Relaxed crystal structures

Fe5Si3 (P63/mcm), relaxed in r2SCAN+rVV10:
{"group": "P6_3/mcm", "cell": {"a": 6.704, "c": 4.658}, "sites": [["Fe", "4d", "1/3", "2/3", 0], ["Fe", "6g", 0.2344, 0, 0.25], ["Si", "6g", 0.6013, 0, 0.25]]}

Ti5Si3 (P63/mcm), relaxed in r2SCAN+rVV10:
{"group": "P6_3/mcm", "cell": {"a": 7.433, "c": 5.096}, "sites": [["Ti", "4d", "1/3", "2/3", 0], ["Ti", "6g", 0.25, 0, 0.25], ["Si", "6g", 0.6078, 0, 0.25]]}
